Relaxed structures from a DFT study of the aqueous cleavage of the Si-O bond of Si(OSiH3)2(CH3)-OSiH3 (a cluster model of a low-k organosilicate) by water (helped by F⁻); 3 further explicit waters

They can include metastable forms and fragments. Learned potentials proposed many of the starting structures.

The reactants' complex (1 C, 1 F, 20 H, 7 O and 4 Si atoms, charge -1, singlet), relaxed in B3LYP-D4 in a continuum of water:
33
pbc="F F F"
C -0.243 -3.346 0.519
Si -0.116 -1.539 0.213
O 1.362 -0.955 0.613
Si 2.434 -0.898 1.875
O -1.215 -0.691 1.082
Si -2.841 -0.622 1.397
O -0.364 -1.164 -1.362
Si 0.161 -1.551 -2.886
O 0.411 5.484 -0.711
F 0.257 2.886 -0.551
O 2.099 1.171 -1.355
O -1.764 1.469 -1.49
O 0.04 1.893 1.887
H -0.059 -3.572 1.582
H 0.498 -3.895 -0.085
H -1.247 -3.716 0.255
H 3.275 0.304 1.699
H 3.279 -2.115 1.846
H 1.698 -0.834 3.159
H -3.155 0.752 1.843
H -3.169 -1.591 2.468
H -3.605 -0.957 0.172
H -0.099 -0.389 -3.762
H 1.609 -1.864 -2.854
H -0.593 -2.73 -3.372
H 0.35 4.494 -0.632
H 0.293 5.811 0.193
H 1.426 1.839 -1.07
H 1.931 0.412 -0.772
H -1.4 0.569 -1.463
H -1.026 2.031 -1.142
H -0.358 1.023 1.715
H 0.131 2.292 0.986

The products' complex (1 C, 1 F, 20 H, 7 O and 4 Si atoms, charge -1, singlet), relaxed in B3LYP-D4 in a continuum of water:
33
pbc="F F F"
C -2.738 2.58 0.621
Si -1.409 1.324 0.398
O -0.058 2.042 -0.198
Si 1.532 2.39 0.014
O -1.845 0.182 -0.697
Si -2.875 -0.329 -1.865
O 1.552 -0.945 -0.469
Si 1.007 -1.161 -2.009
O -1.087 0.598 1.825
F 0.264 -1.567 1.628
O 2.593 -1.453 2.981
O 4.047 -0.758 0.619
O -1.48 -3.305 0.646
H -3.672 2.106 0.963
H -2.942 3.1 -0.329
H -2.44 3.334 1.367
H 1.672 3.859 0.182
H 2.068 1.718 1.221
H 2.3 1.976 -1.182
H -4.184 0.358 -1.727
H -3.067 -1.792 -1.726
H -2.31 -0.036 -3.204
H -0.144 -2.098 -2.036
H 0.607 0.124 -2.628
H 2.122 -1.732 -2.805
H -0.559 -0.252 1.803
H 1.004 -1.199 0.335
H 3.19 -1.198 2.247
H 1.711 -1.516 2.546
H 4.311 0.174 0.629
H 3.184 -0.772 0.138
H -1.527 -3.093 -0.298
H -0.826 -2.659 1.011

An intermediate (1 C, 1 F, 20 H, 7 O and 4 Si atoms, charge -1, singlet), relaxed in B3LYP-D4 in a continuum of water:
33
pbc="F F F"
C 1.385 0.759 2.102
Si 0.112 0.165 0.878
O -0.165 -1.403 1.572
Si 0.27 -2.412 2.767
O -1.487 0.622 0.991
Si -2.811 -0.212 1.504
O 0.62 -0.427 -0.594
Si 0.686 -1.942 -1.225
O 1.021 1.505 -3.523
F -1.124 2.036 -2.167
O 2.645 2.127 -1.405
O 0.269 2.01 -0.043
O -2.749 0.004 -2.294
H 1.835 1.732 1.867
H 2.192 0.012 2.18
H 0.916 0.83 3.099
H -0.528 -3.66 2.657
H 0.024 -1.815 4.108
H 1.712 -2.77 2.688
H -3.97 0.702 1.351
H -2.704 -0.598 2.933
H -3.056 -1.426 0.689
H 1.219 -1.804 -2.604
H -0.663 -2.558 -1.299
H 1.588 -2.834 -0.455
H 0.16 1.678 -3.044
H 1.041 0.548 -3.674
H 3.037 3 -1.561
H 2.152 1.911 -2.238
H -0.334 2.043 -0.854
H 1.176 2.131 -0.419
H -2.105 0.76 -2.215
H -2.362 -0.714 -1.774
